Relaxed crystal structures

TaWB2 (Pmmn), relaxed in r2SCAN:
{"group": "Pmmn", "origin": 2, "cell": {"a": 3.233, "b": 3.121, "c": 8.541}, "sites": [["W", "2a", 0.25, 0.25, 0.1016], ["Ta", "2b", 0.25, 0.75, 0.3915], ["B", "2a", 0.25, 0.25, 0.8145], ["B", "2b", 0.25, 0.75, 0.6943]]}

TaRuBe2 (Fm-3m), relaxed in r2SCAN:
{"group": "Fm-3m", "cell": {"a": 5.729}, "sites": [["Ta", "4a", 0, 0, 0], ["Ru", "4b", 0.5, 0.5, 0.5], ["Be", "8c", 0.25, 0.25, 0.25]]}

VRuBe2 (I4/mmm), relaxed in r2SCAN:
{"group": "I4/mmm", "cell": {"a": 4.162, "c": 5.035}, "sites": [["V", "2a", 0, 0, 0], ["Ru", "2b", 0, 0, 0.5], ["Be", "4d", 0, 0.5, 0.25]]}

TaMoB2 (P21/m), relaxed in r2SCAN:
{"group": "P2_1/m", "cell": {"a": 6.45, "b": 3.117, "c": 4.566, "beta": 110.31}, "sites": [["Ta", "2e", 0.8212, 0.25, 0.794], ["Mo", "2e", 0.3222, 0.25, 0.7842], ["B", "2e", 0.9695, 0.25, 0.3817], ["B", "2e", 0.4723, 0.25, 0.3768]]}

ThTaC2 (Pnma), relaxed in PBEsol:
{"group": "Pnma", "cell": {"a": 5.95, "b": 3.484, "c": 11.261}, "sites": [["Th", "4c", 0.0816, 0.25, 0.1398], ["Ta", "4c", 0.4169, 0.25, 0.8933], ["C", "4c", 0.1678, 0.25, 0.7521], ["C", "4c", 0.7161, 0.25, 1.0159]]}

TiTaSi2 (P21/m), relaxed in PBEsol:
{"group": "P2_1/m", "cell": {"a": 6.426, "b": 3.679, "c": 4.98, "beta": 90.04}, "sites": [["Ti", "2e", 0.176, 0.25, 0.1289], ["Ta", "2e", 0.6752, 0.25, 0.3721], ["Si", "2e", 0.0401, 0.25, 0.6476], ["Si", "2e", 0.5488, 0.25, 0.8614]]}

HfTaSi2 (P21/m), relaxed in r2SCAN:
{"group": "P2_1/m", "cell": {"a": 6.641, "b": 3.772, "c": 5.096, "beta": 91.15}, "sites": [["Hf", "2e", 0.1762, 0.25, 0.1283], ["Ta", "2e", 0.6761, 0.25, 0.3725], ["Si", "2e", 0.0456, 0.25, 0.6361], ["Si", "2e", 0.5403, 0.25, 0.8579]]}

TaVMo2B4 (Pm), relaxed in r2SCAN:
{"group": "Pm", "cell": {"a": 6.331, "b": 3.072, "c": 4.491, "beta": 110.58}, "sites": [["Ta", "1a", 0.821, 0, 0.794], ["V", "1b", 0.1731, 0.5, 0.208], ["Mo", "1a", 0.3146, 0, 0.7851], ["Mo", "1b", 0.6727, 0.5, 0.2103], ["B", "1a", 0.971, 0, 0.3723], ["B", "1a", 0.4553, 0, 0.3674], ["B", "1b", 0.0296, 0.5, 0.613], ["B", "1b", 0.5166, 0.5, 0.6133]]}

TaNbMo2B4 (Pm), relaxed in PBEsol:
{"group": "Pm", "cell": {"a": 6.418, "b": 3.106, "c": 4.556, "beta": 110.37}, "sites": [["Ta", "1a", 0.821, 0, 0.794], ["Nb", "1b", 0.1783, 0.5, 0.2047], ["Mo", "1a", 0.3222, 0, 0.7832], ["Mo", "1b", 0.6768, 0.5, 0.214], ["B", "1a", 0.9683, 0, 0.3811], ["B", "1a", 0.4723, 0, 0.3773], ["B", "1b", 0.0298, 0.5, 0.6161], ["B", "1b", 0.5277, 0.5, 0.623]]}

TaWB2 (P21/m), relaxed in r2SCAN:
{"group": "P2_1/m", "cell": {"a": 6.448, "b": 3.122, "c": 4.564, "beta": 110.52}, "sites": [["Ta", "2e", 0.8213, 0.25, 0.7939], ["W", "2e", 0.3231, 0.25, 0.7856], ["B", "2e", 0.9691, 0.25, 0.3798], ["B", "2e", 0.4713, 0.25, 0.3749]]}

TaWB2 (C2/m), relaxed in PBEsol:
{"group": "I2/m", "cell": {"a": 6.226, "b": 3.215, "c": 8.512, "beta": 90.03}, "sites": [["Ta", "4i", 0.125, 0, 0.1453], ["W", "4i", 0.6233, 0, 0.1451], ["B", "4i", 0.1236, 0, 0.4401], ["B", "4i", 0.6271, 0, 0.4376]]}

TaMoB2 (C2/m), relaxed in PBEsol:
{"group": "I2/m", "cell": {"a": 6.213, "b": 3.21, "c": 8.525, "beta": 89.83}, "sites": [["Ta", "4i", 0.1245, 0, 0.1457], ["Mo", "4i", 0.6223, 0, 0.1446], ["B", "4i", 0.1238, 0, 0.4412], ["B", "4i", 0.6266, 0, 0.4385]]}

TaWB2 (C2/m), relaxed in r2SCAN:
{"group": "C2/m", "cell": {"a": 8.552, "b": 3.224, "c": 6.242, "beta": 90.05}, "sites": [["Ta", "4i", 0.1459, 0, 0.1282], ["W", "4i", 0.1449, 0, 0.6227], ["B", "4i", 0.4388, 0, 0.1264], ["B", "4i", 0.4399, 0, 0.6234]]}
